Relaxed point defects in OGeSr3 (Pnma)

Each is one defect in a periodic cell, named by the atoms that it adds and removes. Nearby atoms may have rearranged, and its site needn't be the most stable one. Unless it was free, the lattice is the bulk crystal's, which may come from another functional.

One O vacancy (Ge12O11Sr36, charge +2), loosely relaxed in r2SCAN:
59
Lattice="7.1478 0 -7.1357 0 -10.1087 0 -7.1478 0 -14.2713" pbc="T T T"
Sr -0.053 -7.436 -18.335
Ge -3.296 -7.627 -17.797
O -0.001 -5.06 -17.838
Sr 0.058 -2.685 -17.341
Sr 2.155 -9.768 -16.174
Sr 2.022 -5.42 -16.233
Sr -1.594 -5.458 -15.818
Sr -1.62 -9.752 -15.676
Sr -3.443 -2.558 -14.747
Ge -6.977 -7.596 -14.33
Ge 0.232 -7.611 -14.324
O -3.575 -5.058 -14.271
O -3.574 -0.003 -14.276
Ge -0.17 -2.511 -14.215
Sr -3.702 -7.559 -13.795
Sr 3.595 -7.56 -13.793
Sr -5.525 -0.346 -12.866
Sr -5.554 -4.658 -12.719
Sr 1.597 -4.746 -12.691
Sr 1.575 -0.3 -12.692
Sr -2.005 -4.702 -12.252
Sr -2.027 -0.313 -12.198
Sr -0.081 -7.581 -11.147
Ge 3.39 -2.537 -10.757
O -0.002 -10.107 -10.705
Ge -3.385 -7.583 -10.657
Ge 3.758 -7.576 -10.652
O -0.009 -5.054 -10.717
Ge -3.847 -2.478 -10.747
Sr 0.117 -2.527 -10.278
Sr 2.016 -9.765 -9.177
Sr 1.976 -5.389 -9.124
Sr -1.488 -9.815 -8.653
Sr 5.581 -9.806 -8.716
Sr -1.556 -5.36 -8.698
Sr 5.561 -5.366 -8.724
Sr 3.539 -2.55 -7.618
Sr -3.51 -2.54 -7.548
Ge 0.173 -7.574 -7.153
O 3.534 -0.012 -7.16
O -3.532 -10.096 -7.12
O -3.56 -5.053 -7.139
O 3.568 -5.057 -7.139
Ge -0.176 -2.539 -7.114
Ge 6.914 -2.497 -7.084
Sr 3.513 -7.569 -6.722
Sr 1.56 -4.751 -5.586
Sr 1.494 -0.296 -5.623
Sr 5.129 -4.69 -5.178
Sr 4.993 -0.336 -5.241
Sr -1.98 -4.717 -5.143
Sr -2.019 -0.354 -5.102
Sr -0.104 -7.582 -3.981
O 0.015 -5.053 -3.563
Ge 3.387 -2.529 -3.614
O 0 -0.005 -3.575
Sr 0.083 -2.528 -3.125
Sr 2.02 -9.786 -2.078
Sr 2.003 -5.415 -2.02

One O vacancy (Ge12O11Sr36, charge +1, atomic moments summing to 0.2 μB), relaxed in r2SCAN:
59
Lattice="7.1478 0 -7.1357 0 -10.1087 0 -7.1478 0 -14.2713" pbc="T T T"
Sr -0.071 -7.464 -18.329
Ge -3.338 -7.604 -17.8
O 0.001 -5.056 -17.84
Sr 0.072 -2.647 -17.352
Sr 2.129 -9.759 -16.206
Sr 2.015 -5.419 -16.244
Sr -1.59 -5.434 -15.827
Sr -1.612 -9.753 -15.711
Sr -3.453 -2.55 -14.741
Ge -6.975 -7.596 -14.319
Ge 0.212 -7.597 -14.319
O -3.573 -5.055 -14.272
O -3.573 0 -14.272
Ge -0.171 -2.515 -14.227
Sr -3.691 -7.559 -13.801
Sr 3.571 -7.57 -13.8
Sr -5.534 -0.358 -12.833
Sr -5.556 -4.676 -12.716
Sr 1.588 -4.743 -12.697
Sr 1.566 -0.31 -12.703
Sr -1.996 -4.716 -12.263
Sr -2.023 -0.315 -12.208
Sr -0.082 -7.579 -11.148
Ge 3.391 -2.533 -10.758
O 0.003 -10.106 -10.703
Ge -3.385 -7.583 -10.66
Ge 3.758 -7.579 -10.653
O -0.005 -5.054 -10.712
Ge -3.809 -2.505 -10.744
Sr 0.094 -2.526 -10.277
Sr 2.022 -9.78 -9.161
Sr 1.983 -5.39 -9.135
Sr -1.508 -9.808 -8.662
Sr 5.586 -9.803 -8.706
Sr -1.566 -5.367 -8.705
Sr 5.563 -5.367 -8.713
Sr -3.507 -2.538 -7.558
Sr 3.574 -2.537 -7.613
Ge 0.175 -7.572 -7.163
O -3.548 -10.101 -7.129
O -3.563 -5.057 -7.135
O 3.565 -5.051 -7.14
Ge -0.175 -2.541 -7.11
Ge 6.938 -2.516 -7.089
O 3.551 -0.006 -7.145
Sr 3.51 -7.569 -6.714
Sr 1.568 -4.745 -5.57
Sr 1.51 -0.304 -5.613
Sr 5.134 -4.692 -5.165
Sr 5.021 -0.354 -5.204
Sr -1.983 -4.717 -5.137
Sr -2.021 -0.338 -5.114
Sr -0.089 -7.581 -3.992
O 0.007 -5.053 -3.562
Ge 3.384 -2.528 -3.611
O -0.002 -0.002 -3.573
Sr 0.082 -2.527 -3.128
Sr 2.023 -9.792 -2.066
Sr 1.997 -5.398 -2.012

One Ge vacancy (Ge11O12Sr36, charge -4), relaxed in r2SCAN:
59
Lattice="7.1478 0 -7.1357 0 -10.1087 0 -7.1478 0 -14.2713" pbc="T T T"
Sr -2.013 -0.271 -19.371
Sr -2.02 -4.8 -19.346
Sr 0.037 -7.593 -18.298
Ge -3.413 -7.585 -17.782
O -0.03 -5.073 -17.802
O -0.004 -0.027 -17.836
Sr -0.092 -2.541 -17.345
Sr -5.117 -9.851 -16.276
Sr 2.032 -9.934 -16.316
Sr -5.113 -5.321 -16.262
Sr 1.999 -5.252 -16.245
Sr -1.511 -9.687 -15.703
Sr -1.441 -5.594 -15.603
Sr -3.448 -2.54 -14.746
Ge -7.051 -7.602 -14.313
O -3.609 -5.03 -14.263
O -3.656 -0.054 -14.28
Ge -0.19 -2.516 -14.204
Sr 3.439 -7.559 -13.952
Sr -3.817 -7.591 -13.783
Sr -5.601 -0.406 -12.698
Sr 1.624 -0.393 -12.688
Sr -5.573 -4.677 -12.649
Sr 1.659 -4.608 -12.648
Sr -2.027 -4.698 -12.264
Sr -2.035 -0.289 -12.278
Sr -0.128 -7.555 -11.601
Ge -3.764 -2.522 -10.755
Ge 3.461 -2.503 -10.771
O 0.016 -10.079 -10.738
Ge 3.81 -7.568 -10.679
O 0.004 -5.047 -10.724
Ge -3.479 -7.572 -10.596
Sr 0.012 -2.509 -10.284
Sr 1.97 -9.719 -9.178
Sr 1.949 -5.453 -9.153
Sr -1.563 -9.676 -8.773
Sr -1.574 -5.468 -8.784
Sr 5.541 -9.811 -8.726
Sr 5.537 -5.367 -8.723
Sr -3.373 -2.519 -7.575
Sr 3.596 -2.531 -7.561
O -3.493 -5.012 -7.154
O -3.539 -0.006 -7.163
O 3.557 -10.104 -7.148
Ge 0.183 -7.577 -7.111
O 3.556 -5.062 -7.143
Ge 6.935 -2.563 -7.107
Ge -0.112 -2.506 -7.111
Sr 3.542 -7.583 -6.705
Sr 1.57 -4.754 -5.579
Sr 1.572 -0.299 -5.581
Sr -1.956 -4.814 -5.172
Sr -1.983 -0.227 -5.168
Sr 0.029 -7.581 -3.913
Ge 3.378 -2.523 -3.658
O 0.009 -5.048 -3.56
O 0.014 -0.004 -3.565
Sr 0.009 -2.522 -3.18

One Ge vacancy (Ge11O12Sr36, charge +2), loosely relaxed in r2SCAN:
59
Lattice="7.1478 0 -7.1357 0 -10.1087 0 -7.1478 0 -14.2713" pbc="T T T"
Sr -0.03 -7.574 -18.328
O 0.007 -10.087 -17.817
Ge -3.347 -7.581 -17.755
O 0.013 -5.056 -17.823
Sr 0.005 -2.517 -17.433
Sr 2.062 -9.912 -16.335
Sr 2.059 -5.276 -16.337
Sr -1.64 -9.834 -15.899
Sr -1.651 -5.311 -15.914
Sr -3.551 -2.524 -14.702
O -3.571 -10.097 -14.27
Ge -7.035 -7.574 -14.33
O -3.575 -5.058 -14.272
O 3.558 -5.065 -14.289
Ge -0.159 -2.514 -14.22
Sr -3.786 -7.579 -13.853
Sr 3.656 -7.58 -13.897
Sr -5.595 -4.713 -12.733
Sr -5.602 -0.336 -12.725
Sr 1.662 -4.678 -12.622
Sr 1.662 -0.374 -12.622
Sr -2.033 -4.714 -12.254
Sr -2.044 -0.365 -12.243
Sr -0.056 -7.592 -11.032
O -0.003 -10.107 -10.731
Ge -3.414 -7.58 -10.678
Ge 3.666 -7.579 -10.737
O -0.004 -5.069 -10.721
Ge -3.778 -2.527 -10.718
Ge 3.403 -2.528 -10.747
Sr 0.077 -2.537 -10.259
Sr 2.008 -9.791 -9.119
Sr 1.99 -5.366 -9.105
Sr -1.546 -9.835 -8.698
Sr 5.566 -9.807 -8.716
Sr 5.541 -5.35 -8.742
Sr -1.551 -5.334 -8.703
Sr 3.64 -2.534 -7.575
Sr -3.472 -2.525 -7.537
Ge 0.141 -7.584 -7.188
O -3.581 -10.1 -7.147
O 3.573 -5.065 -7.137
Ge -0.156 -2.529 -7.098
Ge 6.974 -2.52 -7.114
O 3.573 0 -7.138
Sr 3.514 -7.587 -6.676
Sr 1.594 -4.74 -5.56
Sr 1.577 -0.307 -5.575
Sr 5.167 -4.748 -5.176
Sr 5.142 -0.311 -5.152
Sr -1.967 -4.727 -5.145
Sr -1.981 -0.324 -5.128
Sr -0.081 -7.586 -4.005
O -0.003 -5.059 -3.582
Ge 3.431 -2.536 -3.59
O -0.001 0 -3.578
Sr 0.068 -2.527 -3.135
Sr 1.982 -9.791 -2.019
Sr 1.958 -5.375 -2.004

One Ge vacancy (Ge11O12Sr36, charge -2), relaxed in r2SCAN:
59
Lattice="7.1478 0 -7.1357 0 -10.1087 0 -7.1478 0 -14.2713" pbc="T T T"
Sr -2.01 -0.28 -19.367
Sr 0.03 -7.564 -18.335
O -0.017 -5.025 -17.851
O 0.001 -10.099 -17.825
Ge -3.4 -7.559 -17.786
Sr -0.023 -2.499 -17.372
Sr 2.066 -9.898 -16.318
Sr -5.099 -9.797 -16.278
Sr 1.953 -5.324 -16.277
Sr -1.645 -5.378 -15.867
Sr -1.424 -9.574 -15.714
Sr -3.452 -2.48 -14.744
O -3.564 -10.084 -14.283
Ge -7.036 -7.571 -14.338
O 3.556 -5.089 -14.283
O -3.63 -4.99 -14.287
Ge -0.128 -2.528 -14.195
Sr 3.558 -7.627 -13.939
Sr -3.756 -7.544 -13.806
Sr 1.616 -4.755 -12.65
Sr -5.563 -4.639 -12.678
Sr -5.571 -0.332 -12.704
Sr 1.666 -0.413 -12.627
Sr -2.031 -4.712 -12.286
Sr -1.999 -0.317 -12.283
Sr -0.144 -7.608 -11.245
Ge 3.427 -2.565 -10.761
Ge 3.742 -7.591 -10.7
O -0.013 -5.082 -10.716
Ge -3.75 -2.514 -10.736
O 0.011 -0.009 -10.697
Ge -3.45 -7.59 -10.638
Sr 0.036 -2.547 -10.282
Sr 1.988 -9.764 -9.13
Sr 1.938 -5.417 -9.112
Sr -1.621 -5.412 -8.771
Sr 5.504 -5.358 -8.767
Sr -1.548 -9.829 -8.713
Sr 5.57 -9.807 -8.704
Sr -3.5 -2.562 -7.561
Sr 3.592 -2.529 -7.567
Ge 0.147 -7.59 -7.164
O 3.559 -5.061 -7.144
Ge -0.142 -2.536 -7.101
Ge 6.952 -2.511 -7.12
O -3.529 -0.047 -7.137
O 3.565 0 -7.135
Sr 3.536 -7.582 -6.702
Sr 1.581 -0.316 -5.567
Sr 1.594 -4.755 -5.545
Sr -1.963 -4.785 -5.188
Sr 5.176 -4.752 -5.17
Sr -1.974 -0.317 -5.146
Sr -0.031 -7.596 -3.964
O -0.009 -5.058 -3.578
Ge 3.406 -2.548 -3.637
O 0.015 -0.008 -3.563
Sr 0.049 -2.523 -3.163
Sr 1.945 -5.333 -1.967

One Ge vacancy (Ge11O12Sr36, charge -3, atomic moments summing to 0.3 μB), relaxed in r2SCAN:
59
Lattice="7.1478 0 -7.1357 0 -10.1087 0 -7.1478 0 -14.2713" pbc="T T T"
Sr -1.999 -4.763 -19.392
Sr -2.023 -0.276 -19.359
Sr 0.012 -7.585 -18.338
Ge -3.419 -7.577 -17.786
O -0.027 -5.048 -17.834
O -0.007 -0.019 -17.839
Sr -0.068 -2.523 -17.367
Sr 2.042 -9.913 -16.313
Sr -5.106 -9.836 -16.27
Sr -5.161 -5.331 -16.243
Sr 1.954 -5.308 -16.239
Sr -1.449 -9.636 -15.685
Sr -1.538 -5.509 -15.737
Sr -3.46 -2.515 -14.765
Ge -7.032 -7.585 -14.347
O -3.622 -5.015 -14.278
O -3.618 -0.025 -14.27
Ge -0.184 -2.51 -14.215
Sr 3.425 -7.585 -13.899
Sr -3.769 -7.579 -13.773
Sr -5.571 -4.658 -12.668
Sr -5.6 -0.384 -12.714
Sr 1.632 -0.438 -12.667
Sr 1.656 -4.604 -12.633
Sr -2.017 -4.682 -12.283
Sr -2.031 -0.349 -12.261
Sr -0.107 -7.578 -11.535
Ge 3.474 -2.532 -10.757
Ge 3.784 -7.573 -10.683
O 0 -5.051 -10.722
Ge -3.786 -2.542 -10.74
O 0.017 0.001 -10.716
Ge -3.457 -7.57 -10.606
Sr 0.036 -2.525 -10.229
Sr 1.977 -9.722 -9.158
Sr 1.934 -5.46 -9.133
Sr -1.601 -5.488 -8.79
Sr 5.516 -5.347 -8.75
Sr 5.556 -9.822 -8.715
Sr -1.552 -9.69 -8.748
Sr -3.374 -2.536 -7.59
Sr 3.6 -2.527 -7.549
O -3.534 -5.043 -7.151
O 3.562 -10.101 -7.14
Ge 0.181 -7.581 -7.11
O 3.555 -5.064 -7.144
Ge -0.117 -2.51 -7.089
Ge 6.937 -2.533 -7.111
O -3.526 -0.026 -7.15
Sr 3.545 -7.582 -6.714
Sr 1.587 -4.752 -5.562
Sr 1.575 -0.297 -5.575
Sr -1.944 -4.813 -5.198
Sr -1.977 -0.246 -5.165
Sr 0.012 -7.588 -3.912
Ge 3.386 -2.538 -3.655
O 0.004 -5.052 -3.571
O 0.014 -0.005 -3.564
Sr 0.02 -2.522 -3.181

One Ge vacancy (Ge11O12Sr36, charge +1, atomic moments summing to 0.2 μB), relaxed in r2SCAN:
59
Lattice="7.1478 0 -7.1357 0 -10.1087 0 -7.1478 0 -14.2713" pbc="T T T"
Sr -1.992 -4.758 -19.415
Sr 0.005 -7.584 -18.321
Ge -3.353 -7.579 -17.766
O 0.002 -5.054 -17.828
O -0.002 -0.007 -17.839
Sr -0.003 -2.526 -17.408
Sr 2.059 -9.876 -16.346
Sr 2.027 -5.323 -16.324
Sr -1.545 -9.701 -15.831
Sr -1.577 -5.434 -15.823
Sr -3.502 -2.524 -14.733
O -3.567 -10.096 -14.278
Ge -7.033 -7.572 -14.33
O 3.553 -5.067 -14.287
O -3.593 -5.043 -14.278
Ge -0.151 -2.514 -14.215
Sr 3.622 -7.589 -13.916
Sr -3.771 -7.573 -13.801
Sr -5.593 -4.683 -12.724
Sr -5.605 -0.355 -12.735
Sr 1.645 -4.675 -12.627
Sr 1.648 -0.377 -12.638
Sr -2.042 -0.341 -12.259
Sr -2.046 -4.724 -12.249
Sr -0.112 -7.579 -11.131
O -0.005 -10.097 -10.734
Ge 3.682 -7.579 -10.742
O -0.002 -5.061 -10.71
Ge -3.775 -2.525 -10.731
Ge 3.407 -2.528 -10.746
Ge -3.396 -7.583 -10.639
Sr 0.057 -2.531 -10.272
Sr 1.996 -9.77 -9.129
Sr 1.972 -5.393 -9.107
Sr -1.553 -9.822 -8.71
Sr 5.569 -9.811 -8.709
Sr -1.572 -5.356 -8.722
Sr 5.543 -5.352 -8.73
Sr -3.49 -2.532 -7.563
Sr 3.626 -2.529 -7.558
Ge 0.146 -7.588 -7.173
O 3.567 -10.103 -7.139
O 3.566 -5.063 -7.135
Ge -0.159 -2.534 -7.11
Ge 6.96 -2.523 -7.122
O -3.575 -0.004 -7.149
Sr 3.528 -7.583 -6.687
Sr 1.588 -4.737 -5.556
Sr 1.572 -0.313 -5.577
Sr -1.971 -4.742 -5.159
Sr -1.979 -0.317 -5.149
Sr 5.14 -0.305 -5.137
Sr -0.085 -7.585 -3.99
O 0 -10.107 -3.576
O -0.005 -5.058 -3.576
Ge 3.414 -2.532 -3.614
Sr 0.077 -2.523 -3.148
Sr 2.009 -9.795 -2.014
Sr 1.979 -5.361 -1.998

One Ge vacancy (Ge11O12Sr36, charge +3, atomic moments summing to 0.2 μB), relaxed in r2SCAN:
59
Lattice="7.1478 0 -7.1357 0 -10.1087 0 -7.1478 0 -14.2713" pbc="T T T"
Sr -0.047 -7.586 -18.333
O 0.006 -10.093 -17.818
O 0.012 -5.065 -17.823
Ge -3.333 -7.579 -17.728
Sr 0.028 -2.524 -17.451
Sr 2.066 -9.939 -16.344
Sr 2.06 -5.227 -16.345
Sr -1.71 -5.23 -15.968
Sr -1.69 -9.919 -15.943
Sr -3.597 -2.527 -14.667
O -3.573 -10.099 -14.263
O 3.556 -10.099 -14.288
Ge -7.047 -7.573 -14.338
O -3.577 -5.064 -14.262
O 3.554 -5.069 -14.291
Ge -0.146 -2.525 -14.219
Sr -3.801 -7.583 -13.872
Sr -5.59 -4.724 -12.719
Sr -5.609 -0.325 -12.728
Sr 1.697 -4.675 -12.586
Sr 1.679 -0.38 -12.603
Sr -2.018 -4.697 -12.263
Sr -2.036 -0.375 -12.243
Sr -0.067 -7.586 -10.934
Ge 3.631 -7.578 -10.764
Ge 3.418 -2.528 -10.75
O -0.003 -10.1 -10.73
Ge -3.424 -7.583 -10.677
O -0.003 -5.063 -10.722
Ge -3.769 -2.526 -10.716
Sr 0.091 -2.529 -10.271
Sr 2.009 -9.801 -9.103
Sr 1.983 -5.368 -9.076
Sr 5.527 -5.359 -8.755
Sr -1.542 -9.883 -8.69
Sr 5.555 -9.806 -8.722
Sr -1.555 -5.281 -8.706
Sr 3.632 -2.528 -7.578
Sr -3.491 -2.525 -7.519
Ge 0.133 -7.581 -7.201
O 3.57 -10.103 -7.136
O 3.573 -5.061 -7.136
Ge -0.146 -2.534 -7.104
Ge 6.984 -2.525 -7.12
Sr -3.403 -7.583 -6.793
Sr 3.52 -7.582 -6.665
Sr 1.576 -0.326 -5.572
Sr 1.609 -4.721 -5.542
Sr -1.945 -4.723 -5.161
Sr 5.187 -4.73 -5.213
Sr 5.152 -0.32 -5.184
Sr -1.971 -0.322 -5.134
Sr -0.083 -7.585 -4.012
O -0.004 -10.106 -3.58
O -0.002 -5.059 -3.582
Ge 3.472 -2.534 -3.563
Sr 0.066 -2.527 -3.137
Sr 1.957 -9.801 -2.009
Sr 1.932 -5.369 -1.99

One interstitial O atom (Ge12O13Sr36, charge -2), loosely relaxed in r2SCAN:
61
Lattice="7.1478 0 -7.1357 0 -10.1087 0 -7.1478 0 -14.2713" pbc="T T T"
Sr -1.934 -4.756 -19.447
Sr -2.054 -0.255 -19.263
Sr -0.077 -7.569 -18.031
O -0.002 -5.013 -17.897
O 0.018 -10.101 -17.805
Ge -3.417 -7.57 -17.826
Sr 0.094 -2.496 -17.49
Sr -5.076 -9.752 -16.28
Sr 2.106 -9.793 -16.346
Sr 2.067 -5.222 -16.322
Sr -5.146 -5.475 -16.179
Sr -1.545 -5.231 -15.859
Sr -1.39 -9.842 -15.47
Sr -3.658 -2.537 -14.719
Ge 0.468 -7.224 -14.641
Ge -7.053 -7.58 -14.263
O -3.538 -5.065 -14.252
Ge -0.137 -2.586 -14.253
O -3.694 -0.092 -14.264
Sr 3.547 -7.552 -13.976
Sr -3.146 -7.716 -13.758
O -1.077 -9.139 -13.189
Sr 1.195 -0.054 -12.882
Sr 1.585 -4.887 -12.759
Sr -5.679 -0.176 -12.773
Sr -5.521 -4.909 -12.691
Sr -1.952 -4.628 -12.295
Sr -2.201 -0.56 -12.022
Sr -0.288 -7.701 -11.377
Ge 3.78 -7.579 -10.706
O 0.018 -5.056 -10.729
Ge 3.503 -2.572 -10.659
Ge -3.412 -7.542 -10.627
Ge -3.842 -2.66 -10.624
O 0.027 -0.075 -10.575
Sr 0.289 -2.539 -10.3
Sr 2.057 -9.748 -9.2
Sr 1.966 -5.483 -9.148
Sr -1.56 -5.313 -8.759
Sr 5.615 -9.9 -8.651
Sr 5.54 -5.291 -8.747
Sr -1.467 -9.844 -8.604
Sr 3.597 -2.525 -7.477
Sr -3.583 -2.484 -7.446
O -3.57 -10.091 -7.141
O 3.586 -10.103 -7.106
Ge 0.191 -7.567 -7.142
O 3.578 -5.073 -7.14
O -3.477 -4.994 -7.127
Ge -0.127 -2.535 -7.076
Ge 7.007 -2.549 -7.092
Sr 3.596 -7.59 -6.728
Sr 1.535 -0.252 -5.58
Sr 1.628 -4.827 -5.521
Sr -1.945 -4.753 -5.177
Sr -2.134 -0.27 -5.059
Sr -0.108 -7.595 -3.963
O -0.004 -10.105 -3.557
Ge 3.397 -2.561 -3.629
O 0.028 -5.077 -3.547
Sr 0.109 -2.53 -3.18

One interstitial O atom (Ge12O13Sr36, charge -1, atomic moments summing to 0.5 μB), loosely relaxed in r2SCAN:
61
Lattice="7.1478 0 -7.1357 0 -10.1087 0 -7.1478 0 -14.2713" pbc="T T T"
Sr -1.909 -4.747 -19.483
Sr -2.047 -0.286 -19.292
Sr -0.116 -7.581 -18.094
O 0.007 -5.035 -17.865
O 0.017 -10.102 -17.801
Ge -3.412 -7.565 -17.812
Sr 0.133 -2.502 -17.509
Sr 2.115 -9.807 -16.359
Sr -5.079 -9.739 -16.282
Sr 2.018 -5.25 -16.269
Sr -5.191 -5.491 -16.164
Sr -1.613 -5.187 -15.908
Sr -1.424 -9.902 -15.566
Sr -3.688 -2.532 -14.69
Ge 0.323 -7.328 -14.511
O 3.564 -10.094 -14.267
Ge -7.053 -7.584 -14.264
O -3.538 -5.07 -14.256
O -3.647 -0.066 -14.263
Ge -0.113 -2.585 -14.25
Sr 3.599 -7.569 -13.928
Sr -3.165 -7.676 -13.804
O -0.95 -8.974 -13.303
Sr 1.289 -0.071 -12.856
Sr -5.65 -0.152 -12.761
Sr -5.496 -4.936 -12.659
Sr 1.633 -4.855 -12.671
Sr -1.933 -4.616 -12.316
Sr -2.11 -0.495 -12.127
Sr -0.271 -7.668 -11.285
Ge 3.748 -7.575 -10.71
O 0.011 -5.06 -10.723
Ge 3.474 -2.579 -10.676
Ge -3.45 -7.534 -10.645
Ge -3.78 -2.618 -10.641
O 0.011 -0.056 -10.61
Sr 0.246 -2.531 -10.283
Sr 2.05 -9.752 -9.192
Sr 1.941 -5.476 -9.098
Sr -1.59 -5.289 -8.771
Sr 5.522 -5.309 -8.755
Sr 5.613 -9.887 -8.652
Sr -1.486 -9.885 -8.617
Sr 3.574 -2.534 -7.498
Sr -3.597 -2.496 -7.449
Ge 0.154 -7.576 -7.15
O 3.574 -5.078 -7.134
O -3.523 -5.026 -7.129
Ge -0.126 -2.543 -7.073
Ge 7.027 -2.542 -7.081
O 3.581 -0.006 -7.111
Sr 3.606 -7.601 -6.721
Sr 1.533 -0.262 -5.582
Sr 1.641 -4.818 -5.496
Sr -1.924 -4.736 -5.193
Sr -2.107 -0.309 -5.056
Sr -0.118 -7.606 -3.954
Ge 3.422 -2.57 -3.599
O -0.002 -0.006 -3.553
O 0.016 -5.083 -3.547
Sr 0.12 -2.538 -3.171

One interstitial Ge atom (Ge13O12Sr36, charge +2), loosely relaxed in r2SCAN:
61
Lattice="7.1478 0 -7.1357 0 -10.1087 0 -7.1478 0 -14.2713" pbc="T T T"
Sr -0.139 -7.644 -18.201
Ge -3.532 -7.699 -17.807
O -0.091 -5.11 -17.809
O -0.029 -0.058 -17.821
Sr 0.025 -2.586 -17.498
Sr 1.974 -9.748 -16.181
Sr 1.92 -5.341 -16.229
Sr -1.729 -9.958 -15.95
Sr -1.841 -5.53 -15.965
Sr -3.931 -2.643 -14.636
Ge 0.828 -1.828 -14.382
Ge -7.126 -7.664 -14.266
Ge 0.073 -7.616 -14.321
O -3.786 -5.22 -14.258
O 3.563 -5.005 -14.278
O -3.617 -0.101 -14.251
Ge -0.947 -3.162 -14.234
Sr 3.701 -7.521 -13.965
Sr -3.709 -7.684 -13.859
Sr -5.706 -4.941 -12.693
Sr 1.57 -4.824 -12.704
Sr -5.526 -0.311 -12.578
Sr 1.967 -10.028 -12.382
Sr -1.879 -0.328 -12.413
Sr -2.206 -4.977 -12.185
Sr -0.113 -7.566 -11.084
Ge 3.467 -2.478 -10.787
O 0.018 -10.097 -10.741
Ge -3.488 -7.591 -10.667
Ge 3.66 -7.601 -10.714
O -0.038 -5.056 -10.742
Ge -3.718 -2.536 -10.71
Sr 0.105 -2.518 -10.425
Sr 1.944 -5.391 -9.112
Sr 1.832 -9.821 -8.924
Sr -1.639 -9.807 -8.842
Sr 5.421 -9.837 -8.831
Sr 5.495 -5.402 -8.72
Sr -1.574 -5.243 -8.715
Sr 3.556 -2.561 -7.58
Sr -3.333 -2.47 -7.469
Ge 0.083 -7.563 -7.183
Ge -0.022 -2.496 -7.188
O -3.417 -9.996 -7.136
O 3.532 -5.081 -7.14
Ge 6.981 -2.581 -7.087
O 3.554 -0.029 -7.129
Sr 3.516 -7.604 -6.707
Sr 1.553 -4.774 -5.55
Sr 1.735 -0.333 -5.393
Sr 5.235 -0.351 -5.259
Sr -1.772 -0.292 -5.291
Sr 5.105 -4.755 -5.173
Sr -2.023 -4.784 -5.114
Sr -0.068 -7.61 -4.006
O -0.061 -5.091 -3.574
Ge 3.415 -2.569 -3.556
O -0.002 -0.03 -3.559
Sr -0.008 -2.569 -3.144
Sr 1.856 -5.474 -1.98
Sr 1.847 -9.834 -1.883

One interstitial Ge atom (Ge13O12Sr36, charge +4), loosely relaxed in r2SCAN:
61
Lattice="7.1478 0 -7.1357 0 -10.1087 0 -7.1478 0 -14.2713" pbc="T T T"
Sr -1.703 -4.687 -19.678
Sr -0.169 -7.618 -18.18
O -0.527 -10.106 -17.873
Ge -2.789 -10.079 -17.846
O -0.05 -5.052 -17.82
Ge -3.545 -7.786 -17.682
Sr -0.09 -2.484 -17.381
Sr 1.941 -5.363 -16.158
Sr 2.001 -9.757 -16.065
Sr -5.334 -5.376 -15.997
Sr -5.414 -9.877 -15.942
Sr -1.559 -5.343 -15.81
Sr -1.38 -9.855 -15.326
Sr -3.527 -2.532 -14.602
Ge -6.948 -2.695 -14.362
Ge -7.08 -7.602 -14.283
Ge 0.213 -7.477 -14.286
O -3.527 -5.072 -14.263
Ge -0.059 -2.514 -14.201
O -3.545 -0.022 -14.081
Sr 3.592 -7.545 -13.83
Sr -3.597 -7.595 -13.746
Sr 1.739 -4.741 -12.586
Sr -5.368 -4.802 -12.457
Sr 1.77 -0.315 -12.532
Sr -5.283 -0.329 -12.405
Sr -1.833 -4.702 -12.327
Sr -1.898 -0.403 -12.138
Sr -0.031 -7.571 -11.177
Ge 3.597 -2.494 -10.792
O 0.043 -10.107 -10.666
Ge 3.686 -7.51 -10.713
O 0.042 -5.05 -10.691
Ge -3.697 -2.562 -10.702
Ge -3.463 -7.614 -10.619
Sr 0.17 -2.535 -10.23
Sr 5.244 -9.789 -9.255
Sr 1.932 -5.42 -9.064
Sr 1.876 -9.698 -9.035
Sr 5.477 -5.334 -8.898
Sr -1.612 -9.742 -8.784
Sr -1.627 -5.36 -8.8
Sr 3.52 -2.522 -7.674
Sr -3.551 -2.541 -7.569
O 3.669 -0.001 -7.316
O -3.524 -10.093 -7.156
Ge 0.202 -7.565 -7.141
O 3.649 -5.053 -7.12
O -3.516 -5.038 -7.142
Ge 0.043 -2.538 -7.08
Sr 3.707 -7.594 -6.787
Sr 5.774 -0.314 -6.077
Sr 1.655 -4.809 -5.575
Sr 1.752 -0.226 -5.543
Sr -1.763 -0.366 -5.417
Sr -1.857 -4.743 -5.269
Sr 0.01 -7.596 -3.994
Ge 3.642 -2.286 -3.705
O 0.134 -5.063 -3.585
O 0.049 -0.002 -3.63
Sr 0.047 -2.511 -3.269
